Relaxed structures from a DFT study of one Sb atom on free-standing pristine monolayer GaSe

They can include metastable forms and reference structures, such as a clean host or a free molecule. Learned potentials proposed many of the starting structures, and made any amorphous part.

A slab (Ga32SbSe32, net moment 1 μB), relaxed in r2SCAN+rVV10:
65
Lattice="15.0029 0 0 -7.5014 12.9929 0 0 0 19" pbc="T T F"
Se 13.122 1.097 5.94
Se 5.608 7.569 5.942
Se 9.383 7.572 5.942
Se 3.73 10.82 5.942
Se 1.866 1.092 5.953
Se 5.619 1.081 5.958
Se 9.371 1.079 5.965
Se -0.008 4.323 5.982
Se 3.742 4.331 5.959
Se 7.494 4.331 5.965
Se 11.247 4.331 5.962
Se -1.888 7.579 5.98
Se 1.866 7.576 5.97
Se -3.75 10.819 5.954
Se -0.007 10.824 5.959
Se 7.49 10.824 6.01
Ga -0.011 2.153 7.135
Ga 3.747 2.167 7.121
Ga 7.493 2.163 7.118
Ga 11.248 2.166 7.121
Ga -1.886 5.41 7.131
Ga 1.871 5.41 7.127
Ga 5.615 5.411 7.119
Ga 9.373 5.414 7.122
Ga 7.497 8.621 7.101
Ga -3.768 8.662 7.134
Ga -0.008 8.663 7.127
Ga 3.746 8.661 7.115
Ga -5.609 11.923 7.1
Ga -1.879 11.909 7.121
Ga 1.865 11.905 7.119
Ga 5.585 11.932 7.1
Ga 7.491 2.161 9.546
Ga 7.51 8.542 9.532
Ga 3.751 8.664 9.549
Ga -5.533 11.968 9.526
Ga 5.524 11.982 9.53
Ga -0.012 2.147 9.575
Ga 3.736 2.164 9.556
Ga 11.255 2.155 9.555
Ga -1.888 5.409 9.56
Ga 1.87 5.409 9.557
Ga 5.614 5.406 9.553
Ga 9.368 5.422 9.556
Ga -3.773 8.663 9.573
Ga -0.008 8.662 9.557
Ga -1.885 11.902 9.556
Ga 1.86 11.906 9.552
Se 7.498 10.83 10.539
Se 5.619 1.081 10.705
Se 9.367 1.08 10.703
Se -0.007 4.326 10.713
Se 3.744 4.326 10.715
Se 7.492 4.326 10.704
Se 11.239 4.324 10.709
Se -1.885 7.578 10.713
Se 1.874 7.58 10.708
Se 5.614 7.568 10.723
Se -3.755 10.827 10.748
Se -0.009 10.827 10.715
Se 3.733 10.826 10.723
Se 1.871 1.082 10.751
Se 13.115 1.089 10.765
Se 9.376 7.568 10.762
Sb 7.926 11.104 13.06

A slab (Ga32SbSe32, net moment 1 μB), relaxed in r2SCAN+rVV10:
65
Lattice="15.0029 0 0 -7.5014 12.9929 0 0 0 19" pbc="T T F"
Se 1.872 1.082 5.602
Se 5.626 1.081 5.592
Se 9.374 1.081 5.592
Se 13.127 1.082 5.602
Se -0.002 4.329 5.601
Se 3.748 4.334 5.592
Se 7.5 4.331 5.593
Se 11.252 4.334 5.592
Se -1.876 7.58 5.6
Se 1.873 7.58 5.599
Se 5.621 7.579 5.592
Se 9.378 7.579 5.592
Se -3.754 10.829 5.601
Se -0.002 10.827 5.6
Se 3.751 10.829 5.601
Se 7.5 10.829 5.602
Ga 3.753 2.168 6.748
Ga 11.247 2.168 6.749
Ga 7.5 8.658 6.748
Ga -0.002 2.165 6.762
Ga 7.5 2.165 6.751
Ga -1.877 5.414 6.756
Ga 1.874 5.414 6.756
Ga 5.624 5.414 6.751
Ga 9.376 5.414 6.751
Ga -3.753 8.662 6.756
Ga -0.002 8.662 6.758
Ga 3.75 8.662 6.756
Ga -5.628 11.911 6.762
Ga -1.877 11.911 6.756
Ga 1.874 11.911 6.756
Ga 5.625 11.911 6.762
Ga -0.002 2.167 9.194
Ga 3.755 2.169 9.179
Ga 7.5 2.166 9.182
Ga 11.245 2.169 9.179
Ga -1.877 5.413 9.188
Ga 1.874 5.413 9.188
Ga 5.624 5.414 9.182
Ga 9.375 5.414 9.182
Ga -3.753 8.663 9.188
Ga -0.002 8.662 9.189
Ga 3.75 8.663 9.188
Ga 7.5 8.656 9.178
Ga -5.626 11.91 9.194
Ga -1.878 11.911 9.188
Ga 1.874 11.911 9.188
Ga 5.623 11.91 9.194
Se 1.881 1.087 10.347
Se 5.625 1.085 10.342
Se 9.374 1.085 10.342
Se 13.119 1.087 10.347
Se 3.751 4.331 10.342
Se 7.5 4.331 10.339
Se 11.248 4.331 10.342
Se -1.878 7.579 10.346
Se 1.875 7.579 10.346
Se 5.626 7.578 10.342
Se 9.374 7.578 10.342
Se -0.002 10.829 10.346
Se 7.5 10.82 10.347
Se -0.002 4.332 10.35
Se -3.752 10.827 10.35
Se 3.748 10.827 10.35
Sb 0.001 0 13.408

A slab (Ga32SbSe32, net moment 1 μB), relaxed in r2SCAN+rVV10:
65
Lattice="15.0029 0 0 -7.5014 12.9929 0 0 0 19" pbc="T T F"
Se 1.873 1.084 5.526
Se 5.625 1.083 5.521
Se 9.375 1.083 5.521
Se 13.127 1.084 5.526
Se -0.002 4.33 5.526
Se 3.75 4.332 5.519
Se 7.5 4.332 5.524
Se 11.25 4.332 5.519
Se -1.877 7.58 5.521
Se 1.874 7.58 5.521
Se 5.625 7.579 5.524
Se 9.375 7.579 5.524
Se -3.752 10.827 5.521
Se -0.002 10.828 5.523
Se 3.748 10.827 5.521
Se 7.5 10.827 5.519
Ga -0.002 2.166 6.687
Ga 3.751 2.167 6.679
Ga 7.5 2.166 6.68
Ga 11.249 2.167 6.679
Ga -1.879 5.415 6.679
Ga 1.876 5.415 6.679
Ga 5.624 5.414 6.681
Ga 9.376 5.414 6.681
Ga -3.752 8.662 6.68
Ga -0.002 8.662 6.68
Ga 3.749 8.662 6.68
Ga 7.5 8.663 6.681
Ga -5.628 11.909 6.679
Ga -1.877 11.911 6.68
Ga 1.874 11.911 6.68
Ga 5.625 11.909 6.679
Ga -0.002 2.166 9.12
Ga 3.752 2.167 9.11
Ga 7.5 2.166 9.112
Ga 11.247 2.167 9.11
Ga -1.879 5.416 9.11
Ga 1.876 5.416 9.11
Ga 5.623 5.413 9.113
Ga 9.376 5.413 9.113
Ga -3.752 8.662 9.112
Ga -0.002 8.662 9.111
Ga 3.749 8.662 9.112
Ga 7.5 8.664 9.113
Ga -5.627 11.907 9.11
Ga -1.877 11.911 9.111
Ga 1.874 11.911 9.111
Ga 5.624 11.907 9.11
Se 1.878 1.081 10.27
Se 5.625 1.083 10.27
Se 9.375 1.083 10.27
Se 13.122 1.081 10.27
Se -0.002 4.336 10.271
Se 3.748 4.331 10.272
Se 7.5 4.331 10.27
Se 11.252 4.331 10.272
Se -1.877 7.58 10.27
Se 1.874 7.58 10.27
Se 5.624 7.58 10.27
Se 9.375 7.58 10.27
Se -3.752 10.827 10.27
Se -0.002 10.828 10.269
Se 3.749 10.827 10.27
Se 7.5 10.829 10.272
Sb 0.003 2.164 13.481

A slab (Ga32SbSe32, net moment 1 μB), relaxed in r2SCAN+rVV10:
65
Lattice="15.0029 0 0 -7.5014 12.9929 0 0 0 19" pbc="T T F"
Se 9.328 1.118 6.315
Se 11.257 4.343 6.325
Se -0.019 10.815 6.309
Se 5.577 1.116 6.363
Se 0.001 4.314 6.419
Se 3.741 4.345 6.448
Se 7.454 4.364 6.37
Se -1.87 7.574 6.397
Se 1.89 7.587 6.416
Se 1.848 1.046 6.497
Se 13.111 1.031 6.54
Se 5.652 7.632 6.507
Se 9.351 7.608 6.467
Se -3.795 10.835 6.461
Se 3.777 10.868 6.536
Se 7.465 10.849 6.565
Ga 7.464 2.192 7.512
Ga 11.183 2.194 7.513
Ga -1.889 5.4 7.548
Ga 9.371 5.382 7.507
Ga 0.003 8.682 7.541
Ga -1.857 11.935 7.493
Ga 1.801 11.959 7.494
Ga -0.015 2.173 7.623
Ga 3.728 2.17 7.597
Ga 1.859 5.424 7.588
Ga 5.617 5.441 7.603
Ga -3.732 8.651 7.578
Ga 3.733 8.673 7.622
Ga 7.52 8.694 7.708
Ga -5.646 11.891 7.697
Ga 5.625 11.904 7.815
Ga 11.143 2.237 9.927
Ga 9.395 5.329 9.922
Ga -1.809 11.943 9.908
Ga 1.711 11.982 9.905
Ga -0.034 2.177 10.042
Ga 3.716 2.168 10.031
Ga 7.444 2.205 9.95
Ga -1.882 5.389 9.985
Ga 1.858 5.424 10.018
Ga 5.618 5.465 10.037
Ga -3.687 8.624 9.999
Ga 0.013 8.681 9.979
Ga 3.716 8.687 10.04
Ga -5.525 11.876 10.145
Ga 7.615 8.606 10.157
Ga 5.534 11.936 10.283
Se 5.611 1.085 11.129
Se 9.301 1.124 11.109
Se 12.984 1.265 11.141
Se 7.494 4.348 11.137
Se 11.231 4.332 11.143
Se 9.499 7.405 11.137
Se -1.827 7.552 11.145
Se -3.554 10.815 11.125
Se -0.039 10.846 11.134
Se 3.458 10.865 11.119
Se 1.835 1.078 11.23
Se -0.008 4.34 11.18
Se 3.739 4.349 11.175
Se 1.858 7.581 11.178
Se 5.622 7.648 11.232
Se 8.435 10.317 11.756
Sb 6.302 11.327 12.691

A slab (Ga32SbSe32, net moment 1 μB), relaxed in r2SCAN+rVV10:
65
Lattice="15.0029 0 0 -7.5014 12.9929 0 0 0 19" pbc="T T F"
Se 1.876 1.092 5.937
Se 5.626 1.081 5.946
Se 9.384 1.078 5.946
Se 3.749 4.332 5.939
Se 7.503 4.331 5.946
Se 11.259 4.327 5.937
Se 5.617 7.573 5.935
Se 9.383 7.572 5.944
Se -3.742 10.826 5.945
Se 0.006 10.823 5.937
Se 13.138 1.083 5.957
Se 0 4.325 5.97
Se -1.88 7.582 5.966
Se 1.88 7.581 5.971
Se 3.755 10.817 5.956
Se 7.52 10.816 6.116
Ga 0.011 2.156 7.127
Ga 3.751 2.17 7.101
Ga 7.505 2.163 7.099
Ga 11.255 2.169 7.104
Ga -1.881 5.411 7.114
Ga 1.882 5.41 7.115
Ga 5.621 5.411 7.101
Ga 9.386 5.406 7.1
Ga -3.761 8.668 7.118
Ga -0.001 8.668 7.114
Ga 3.764 8.656 7.127
Ga -1.865 11.906 7.101
Ga 1.874 11.905 7.104
Ga 5.591 11.93 7.139
Ga 7.497 8.576 7.153
Ga -5.555 11.955 7.156
Ga 3.761 2.191 9.535
Ga 7.504 2.164 9.528
Ga 11.245 2.187 9.536
Ga -1.883 5.415 9.543
Ga 1.88 5.411 9.545
Ga 5.609 5.393 9.534
Ga 9.393 5.389 9.532
Ga -0.005 8.668 9.543
Ga -1.845 11.908 9.533
Ga 1.852 11.905 9.536
Ga 0.011 2.164 9.565
Ga 7.464 8.452 9.578
Ga -3.765 8.67 9.553
Ga 3.757 8.653 9.565
Ga -5.462 12.046 9.581
Ga 5.447 12.011 9.566
Sb 7.531 10.81 10.645
Se 5.633 1.085 10.683
Se 9.377 1.083 10.686
Se 13.1 1.143 10.743
Se -0.003 4.34 10.699
Se 3.752 4.331 10.707
Se 7.502 4.324 10.682
Se 11.254 4.328 10.711
Se 9.407 7.514 10.732
Se -1.881 7.582 10.695
Se 1.865 7.577 10.699
Se -3.677 10.833 10.733
Se 0.004 10.827 10.711
Se 3.683 10.82 10.744
Se 1.918 1.171 10.766
Se 5.571 7.499 10.766
Se 7.298 10.929 13.065

A slab (Ga32SbSe32, net moment 1 μB), relaxed in r2SCAN+rVV10:
65
Lattice="15.0029 0 0 -7.5014 12.9929 0 0 0 19" pbc="T T F"
Se 9.514 7.443 5.741
Se 7.701 10.712 5.735
Se -3.565 10.776 5.741
Se 1.877 1.158 5.865
Se 3.763 4.324 5.93
Se -1.791 7.53 5.939
Se 5.562 7.54 5.864
Se 5.665 1.078 5.95
Se 11.322 4.209 6.028
Se 0.021 4.277 6.033
Se 7.525 4.299 5.95
Se 1.932 7.587 6.033
Se 0.14 10.827 6.027
Se 9.442 1.045 6.069
Se 13.186 0.964 6.161
Se 3.882 10.836 6.159
Ga 7.603 8.479 6.851
Ga -5.418 11.913 6.851
Ga -3.712 8.639 6.974
Ga 3.761 2.161 7.079
Ga 7.525 2.151 7.139
Ga 1.91 5.393 7.138
Ga 5.634 5.406 7.079
Ga 9.427 5.378 7.069
Ga 5.946 11.725 7.112
Ga -1.82 11.884 7.069
Ga 0.047 2.123 7.229
Ga -1.845 5.39 7.154
Ga 0.035 8.647 7.153
Ga 3.811 8.642 7.228
Ga 11.294 2.094 7.283
Ga 1.958 11.908 7.282
Ga 7.418 8.531 9.263
Ga -5.555 12.047 9.263
Ga -3.798 8.689 9.416
Ga 3.731 2.188 9.516
Ga 5.597 5.419 9.516
Ga 9.347 5.477 9.501
Sb 6.995 11.119 9.467
Ga -1.945 11.904 9.5
Ga 7.482 2.176 9.566
Ga -1.895 5.433 9.577
Ga 1.871 5.416 9.563
Ga -0.027 8.668 9.577
Ga -0.031 2.139 9.682
Ga 11.22 2.183 9.714
Ga 3.758 8.702 9.68
Ga 1.844 11.929 9.713
Se 9.3 7.688 10.587
Se -3.884 10.839 10.587
Se 1.907 1.043 10.694
Se 5.588 1.077 10.669
Se 3.75 4.331 10.705
Se -0.004 4.363 10.737
Se 7.487 4.366 10.669
Se 11.185 4.427 10.725
Se -1.954 7.624 10.673
Se 1.846 7.566 10.736
Se 5.676 7.571 10.693
Se -0.117 10.837 10.724
Se 9.311 1.12 10.822
Se 13.06 1.401 11.119
Se 3.442 10.727 11.116
Ga 5.532 11.965 11.407
Se 6.692 11.292 13.265

A slab (Ga32SbSe32, net moment 1 μB), relaxed in r2SCAN+rVV10:
65
Lattice="15.0029 0 0 -7.5014 12.9929 0 0 0 19" pbc="T T F"
Se 7.029 10.556 5.781
Se 5.404 7.388 7.296
Se 3.473 10.734 7.295
Se 13.151 1.128 7.507
Se 9.421 7.583 7.517
Ga 7.327 8.897 7.469
Ga 5.741 11.65 7.469
Se 9.327 1.074 7.624
Se 7.468 4.295 7.625
Se 3.69 4.224 7.711
Se -0.034 4.252 7.711
Se 11.217 4.314 7.689
Se 1.775 7.523 7.652
Se -1.965 7.593 7.711
Se -0.125 10.83 7.712
Se 5.555 1.043 7.763
Se 1.819 0.886 7.938
Se -3.952 10.878 7.94
Ga 3.743 8.661 8.605
Ga 5.592 5.413 8.738
Ga 1.857 11.883 8.737
Ga 7.47 2.149 8.826
Ga 11.247 2.085 8.757
Ga -1.9 5.402 8.826
Ga 1.833 5.372 8.831
Ga 9.302 5.451 8.762
Ga -0.06 8.648 8.831
Ga -0.044 2.092 8.914
Ga -3.839 8.664 8.919
Ga 3.697 2.112 8.961
Ga -1.951 11.893 8.961
Ga -5.643 11.903 9.418
Sb 7.047 10.572 9.534
Ga 3.842 8.715 11.072
Ga 11.294 2.129 11.193
Ga -1.847 5.431 11.248
Ga 1.902 5.431 11.25
Ga 5.682 5.487 11.174
Ga 9.367 5.467 11.198
Ga 1.966 11.923 11.173
Ga 7.52 2.177 11.252
Ga 0.028 8.676 11.251
Ga 0.042 2.182 11.363
Ga 3.783 2.214 11.388
Ga -3.715 8.69 11.368
Ga -1.819 11.915 11.388
Ga 7.596 8.995 11.704
Ga 5.96 11.818 11.71
Ga -5.444 12.016 11.834
Se 11.243 4.324 12.32
Se 1.976 7.637 12.303
Se 9.419 1.078 12.361
Se 0.018 4.382 12.444
Se 3.83 4.443 12.409
Se 7.517 4.37 12.363
Se -1.821 7.57 12.447
Se 5.648 7.651 12.353
Se 0.136 10.841 12.408
Se 3.821 10.809 12.356
Se 5.688 1.119 12.498
Se 13.145 1.119 12.491
Se 9.421 7.573 12.498
Se 1.931 1.305 12.716
Se -3.531 10.766 12.718
Se 7.736 10.962 13.219

A slab (Ga32SbSe32, net moment 1 μB), relaxed in r2SCAN+rVV10:
65
Lattice="15.0029 0 0 -7.5014 12.9929 0 0 0 19" pbc="T T F"
Sb 6.491 11.663 6.315
Se 8.405 10.264 7.231
Se 1.812 1.048 7.761
Se -0.011 4.345 7.814
Se 3.729 4.329 7.816
Se -1.827 7.55 7.845
Se 1.864 7.581 7.812
Se 5.61 7.613 7.764
Se -0.006 10.843 7.848
Se 3.533 10.86 7.849
Se 5.607 1.08 7.853
Se 9.302 1.127 7.883
Se 12.944 1.319 7.874
Se 7.492 4.341 7.863
Se 11.215 4.356 7.856
Se 9.485 7.415 7.87
Se -3.537 10.808 7.855
Ga 5.563 11.98 8.721
Ga 7.578 8.592 8.849
Ga -5.525 11.83 8.83
Ga 3.701 2.144 8.954
Ga -0.041 2.182 8.951
Ga 7.437 2.194 9.041
Ga -1.886 5.393 9.012
Ga 1.858 5.423 8.973
Ga 5.606 5.439 8.961
Ga -3.685 8.625 8.992
Ga 0.018 8.679 9.006
Ga 3.724 8.686 8.95
Ga 11.104 2.276 9.088
Ga 9.381 5.339 9.084
Ga -1.791 11.936 9.067
Ga 1.767 11.966 9.062
Ga 5.629 11.917 11.187
Ga 7.506 8.689 11.296
Ga -5.648 11.873 11.281
Ga -0.02 2.175 11.369
Ga 3.723 2.158 11.388
Ga 1.858 5.422 11.404
Ga 5.61 5.428 11.395
Ga -3.731 8.65 11.413
Ga 0.005 8.679 11.443
Ga 3.737 8.671 11.37
Ga 7.459 2.184 11.479
Ga 11.17 2.207 11.498
Ga -1.892 5.401 11.451
Ga 9.363 5.384 11.499
Ga -1.851 11.931 11.483
Ga 1.819 11.954 11.477
Se 7.464 10.847 12.433
Se 1.841 1.03 12.481
Se 13.104 1.044 12.461
Se 3.732 4.33 12.544
Se 5.644 7.619 12.495
Se 9.347 7.613 12.529
Se -3.789 10.835 12.521
Se 3.786 10.865 12.458
Se 5.573 1.105 12.623
Se 0 4.314 12.575
Se 7.448 4.355 12.629
Se -1.868 7.577 12.595
Se 1.891 7.586 12.573
Se 9.321 1.106 12.676
Se 11.253 4.354 12.685
Se -0.008 10.816 12.664

A slab (Ga32SbSe32, net moment 1 μB), relaxed in r2SCAN+rVV10:
65
Lattice="15.0029 0 0 -7.5014 12.9929 0 0 0 19" pbc="T T F"
Se 1.841 1.316 6.63
Se -3.578 10.701 6.631
Se 7.293 10.72 6.736
Se 9.361 1.09 7.103
Se 7.489 4.333 7.103
Se 11.237 4.335 7.099
Se 3.744 4.364 7.121
Se 1.871 7.59 7.082
Se 0.013 10.825 7.122
Se 13.139 1.083 7.21
Se -0.006 4.333 7.186
Se -1.888 7.593 7.186
Se 5.629 7.588 7.175
Se 9.372 7.609 7.211
Se 3.749 10.845 7.175
Ga -5.673 11.897 7.192
Se 5.567 1.061 7.265
Ga 0.116 2.109 8.252
Ga 3.6 2.145 8.261
Ga 7.505 2.18 8.289
Ga 11.216 2.184 8.286
Ga -1.907 5.409 8.294
Ga 5.62 5.4 8.289
Ga 9.363 5.392 8.287
Ga 1.888 5.454 8.284
Ga 0.029 8.673 8.284
Ga 3.719 8.657 8.286
Ga -3.754 8.81 8.252
Ga 7.49 8.764 8.267
Ga -1.981 11.81 8.262
Ga 1.848 11.931 8.289
Ga 5.698 11.869 8.267
Sb -4.897 12.344 9.501
Ga 0.116 2.109 10.748
Ga 3.6 2.144 10.738
Ga 7.505 2.18 10.711
Ga 11.216 2.184 10.713
Ga -1.907 5.408 10.704
Ga 5.619 5.399 10.71
Ga 9.363 5.392 10.714
Ga 1.888 5.454 10.715
Ga 0.03 8.673 10.715
Ga 3.719 8.656 10.713
Ga -3.753 8.81 10.748
Ga 7.49 8.764 10.733
Ga -1.98 11.81 10.74
Ga 1.849 11.931 10.711
Ga 5.698 11.869 10.733
Se 5.566 1.061 11.736
Se 13.14 1.083 11.789
Se -0.005 4.334 11.813
Se -1.887 7.592 11.813
Se 5.629 7.588 11.825
Se 9.372 7.609 11.79
Se 3.749 10.845 11.825
Ga -5.672 11.896 11.809
Se 9.361 1.089 11.897
Se 7.488 4.333 11.897
Se 11.237 4.335 11.9
Se 3.744 4.363 11.878
Se 1.871 7.59 11.917
Se 0.014 10.824 11.879
Se 7.292 10.72 12.265
Se 1.841 1.315 12.369
Se -3.577 10.7 12.37

A slab (Ga32SbSe32, net moment 1 μB), relaxed in r2SCAN+rVV10:
65
Lattice="15.0029 0 0 -7.5014 12.9929 0 0 0 19" pbc="T T F"
Se 9.36 1.067 6.35
Se 7.489 4.319 6.323
Se 3.732 4.369 6.323
Se 11.247 4.369 6.321
Se 1.85 1.084 6.414
Se 5.618 1.066 6.351
Se 13.129 1.083 6.413
Se -0.012 4.379 6.378
Se -1.905 7.618 6.401
Se 1.88 7.617 6.401
Se -0.013 10.839 6.419
Se -3.804 10.847 6.465
Se 3.781 10.847 6.465
Se 7.489 10.803 6.547
Se 5.694 7.638 6.622
Se 9.285 7.638 6.621
Ga -0.012 2.219 7.536
Ga 3.761 2.2 7.475
Ga 7.49 2.162 7.507
Ga 11.219 2.199 7.473
Ga -1.904 5.443 7.537
Ga 1.879 5.443 7.538
Ga 5.625 5.363 7.533
Ga 9.353 5.363 7.531
Ga -3.748 8.684 7.624
Ga -0.012 8.672 7.568
Ga 3.723 8.684 7.624
Ga -5.659 11.946 7.65
Ga -1.898 11.921 7.57
Ga 1.874 11.921 7.569
Ga 5.634 11.946 7.654
Ga 7.49 8.764 7.921
Ga 7.49 2.139 9.945
Ga 3.794 2.22 9.894
Ga 11.186 2.218 9.891
Ga 5.597 5.288 9.942
Ga 9.382 5.287 9.94
Ga -0.012 2.265 9.957
Ga -1.907 5.445 9.974
Ga 1.882 5.446 9.976
Ga -3.75 8.658 10.039
Ga -0.012 8.668 10.001
Ga 3.725 8.658 10.039
Ga -1.918 11.905 10.001
Ga 1.893 11.905 10
Ga -5.704 11.989 10.094
Ga 5.686 11.985 10.098
Ga 7.489 8.559 10.428
Se 5.602 1.093 11.112
Se 9.378 1.092 11.111
Se 1.919 1.247 11.098
Se 13.059 1.247 11.096
Se 3.722 4.301 11.135
Se 7.49 4.274 11.133
Se 11.257 4.3 11.132
Se -0.012 4.399 11.128
Se -0.012 10.841 11.148
Se 5.48 7.367 11.156
Se 9.498 7.365 11.155
Se -1.871 7.59 11.176
Se 1.846 7.59 11.177
Se -3.804 10.837 11.191
Se 3.779 10.838 11.19
Sb 7.489 11.89 12.163
Se 7.495 9.481 12.679

A slab (Ga32SbSe32, net moment 1 μB), relaxed in r2SCAN+rVV10:
65
Lattice="15.0029 0 0 -7.5014 12.9929 0 0 0 19" pbc="T T F"
Se 13.114 1.286 6.631
Se 7.696 10.671 6.63
Se 3.562 10.69 6.736
Se 5.631 1.06 7.104
Se 0.014 4.334 7.122
Se 3.759 4.304 7.104
Se 7.508 4.306 7.099
Se -1.859 7.561 7.083
Se -3.717 10.796 7.123
Se 9.41 1.054 7.21
Se 11.268 4.304 7.187
Se 1.9 7.559 7.175
Se 5.643 7.579 7.21
Se 9.386 7.563 7.187
Se 0.019 10.816 7.175
Ga 5.6 11.867 7.191
Se 1.837 1.032 7.266
Ga -0.13 2.114 8.262
Ga 11.388 2.079 8.252
Ga 3.776 2.151 8.29
Ga 7.486 2.155 8.287
Ga -1.841 5.425 8.285
Ga 1.89 5.37 8.29
Ga 5.634 5.363 8.287
Ga 9.366 5.379 8.295
Ga -3.7 8.644 8.285
Ga -0.01 8.627 8.287
Ga 3.761 8.734 8.267
Ga 7.52 8.78 8.252
Ga -5.713 11.781 8.263
Ga 1.968 11.84 8.266
Ga -1.882 11.901 8.29
Sb 6.377 12.315 9.499
Ga -0.129 2.116 10.74
Ga 11.389 2.08 10.748
Ga 3.775 2.151 10.711
Ga 7.486 2.155 10.714
Ga -1.841 5.425 10.716
Ga 1.891 5.371 10.711
Ga 5.635 5.363 10.714
Ga 9.366 5.379 10.705
Ga -3.7 8.643 10.716
Ga -0.011 8.627 10.714
Ga 3.761 8.735 10.733
Ga 7.52 8.781 10.748
Ga -5.707 11.779 10.74
Ga 1.969 11.84 10.733
Ga -1.88 11.902 10.711
Se 1.837 1.032 11.735
Se 9.41 1.054 11.789
Se 11.268 4.304 11.813
Se 1.9 7.559 11.825
Se 5.643 7.58 11.789
Se 9.386 7.563 11.814
Se 0.02 10.816 11.825
Ga 5.602 11.869 11.807
Se 5.632 1.06 11.897
Se 0.015 4.335 11.88
Se 3.759 4.304 11.897
Se 7.508 4.306 11.901
Se -1.858 7.561 11.918
Se -3.714 10.795 11.88
Se 3.565 10.691 12.263
Se 13.114 1.288 12.37
Se 7.696 10.671 12.369

A slab (Ga32SbSe32, net moment 1 μB), relaxed in r2SCAN+rVV10:
65
Lattice="15.0029 0 0 -7.5014 12.9929 0 0 0 19" pbc="T T F"
Se 6.715 11.277 5.744
Ga 5.534 11.958 7.584
Se 13.061 1.396 7.874
Se 3.442 10.721 7.875
Se 9.313 1.115 8.17
Se 1.907 1.038 8.299
Se 5.589 1.072 8.323
Se 3.751 4.326 8.287
Se -0.003 4.359 8.254
Se 7.488 4.361 8.323
Se 11.186 4.422 8.268
Se -1.953 7.619 8.32
Se 1.846 7.561 8.254
Se 5.677 7.567 8.299
Se -0.117 10.832 8.267
Se 9.3 7.683 8.405
Se -3.884 10.835 8.405
Ga -0.031 2.134 9.311
Ga 11.221 2.179 9.28
Ga 3.758 8.697 9.311
Ga 1.844 11.924 9.28
Ga 7.483 2.171 9.426
Ga -1.894 5.428 9.415
Ga 1.872 5.411 9.429
Ga -0.026 8.664 9.415
Ga 3.732 2.183 9.475
Ga 5.597 5.415 9.476
Ga 9.347 5.472 9.491
Sb 6.994 11.116 9.527
Ga -1.945 11.899 9.491
Ga -3.798 8.684 9.575
Ga 7.419 8.529 9.728
Ga -5.557 12.041 9.728
Ga 11.296 2.088 11.71
Ga 1.96 11.904 11.71
Ga 0.046 2.117 11.764
Ga -1.845 5.386 11.839
Ga 0.035 8.643 11.839
Ga 3.811 8.639 11.764
Ga 7.526 2.146 11.853
Ga 3.761 2.156 11.913
Ga 1.91 5.389 11.854
Ga 5.635 5.402 11.913
Ga 9.427 5.373 11.923
Ga 5.942 11.723 11.881
Ga -1.819 11.879 11.923
Ga -3.712 8.635 12.018
Ga 7.603 8.477 12.139
Ga -5.419 11.907 12.139
Se 13.186 0.961 12.836
Se 3.881 10.831 12.836
Se 9.443 1.04 12.924
Se 5.665 1.073 13.042
Se 11.322 4.205 12.965
Se 0.021 4.272 12.959
Se 7.525 4.295 13.042
Se 1.932 7.583 12.959
Se 0.14 10.823 12.965
Se 1.877 1.152 13.126
Se 3.763 4.319 13.062
Se -1.791 7.526 13.052
Se 5.563 7.536 13.126
Se 9.514 7.439 13.251
Se 7.699 10.709 13.256
Se -3.565 10.772 13.25

A slab (Ga32SbSe32, net moment 1 μB), relaxed in r2SCAN+rVV10:
65
Lattice="15.0029 0 0 -7.5014 12.9929 0 0 0 19" pbc="T T F"
Se 7.493 9.484 6.32
Sb 7.487 11.893 6.838
Se 5.481 7.371 7.847
Se 9.499 7.369 7.845
Se -1.87 7.595 7.825
Se 1.847 7.593 7.824
Se -3.803 10.841 7.808
Se 3.777 10.842 7.811
Se 5.603 1.096 7.889
Se 9.377 1.098 7.89
Se 13.059 1.25 7.903
Se 1.92 1.252 7.9
Se 3.722 4.306 7.867
Se 7.488 4.278 7.868
Se 11.256 4.305 7.867
Se -0.013 4.403 7.871
Se -0.012 10.845 7.853
Ga 7.492 8.563 8.571
Ga -5.705 11.993 8.904
Ga 5.682 11.989 8.905
Ga -0.012 2.269 9.042
Ga 1.881 5.449 9.025
Ga -1.908 5.45 9.026
Ga -3.749 8.663 8.962
Ga -0.011 8.672 8.999
Ga 3.725 8.662 8.963
Ga -1.918 11.909 9
Ga 1.893 11.91 9.001
Ga 7.49 2.143 9.056
Ga 3.794 2.223 9.106
Ga 11.186 2.223 9.109
Ga 5.596 5.293 9.061
Ga 9.381 5.291 9.06
Ga 7.49 8.769 11.077
Ga -5.659 11.951 11.348
Ga 5.633 11.95 11.348
Ga -3.749 8.689 11.377
Ga -0.011 8.677 11.433
Ga 3.723 8.689 11.378
Ga -1.898 11.924 11.431
Ga 1.874 11.926 11.432
Ga -0.012 2.223 11.463
Ga 3.761 2.204 11.525
Ga 7.489 2.166 11.495
Ga 11.219 2.204 11.527
Ga -1.904 5.448 11.463
Ga 1.879 5.447 11.463
Ga 5.626 5.369 11.47
Ga 9.353 5.367 11.47
Se 5.695 7.645 12.378
Se 9.285 7.642 12.378
Se 7.489 10.808 12.451
Se -3.805 10.851 12.536
Se 3.779 10.851 12.537
Se 1.85 1.089 12.586
Se 5.618 1.069 12.649
Se 13.129 1.087 12.587
Se -0.013 4.382 12.622
Se -1.904 7.622 12.599
Se 1.881 7.62 12.601
Se -0.012 10.844 12.582
Se 9.361 1.072 12.65
Se 7.489 4.324 12.679
Se 3.732 4.373 12.678
Se 11.247 4.373 12.68
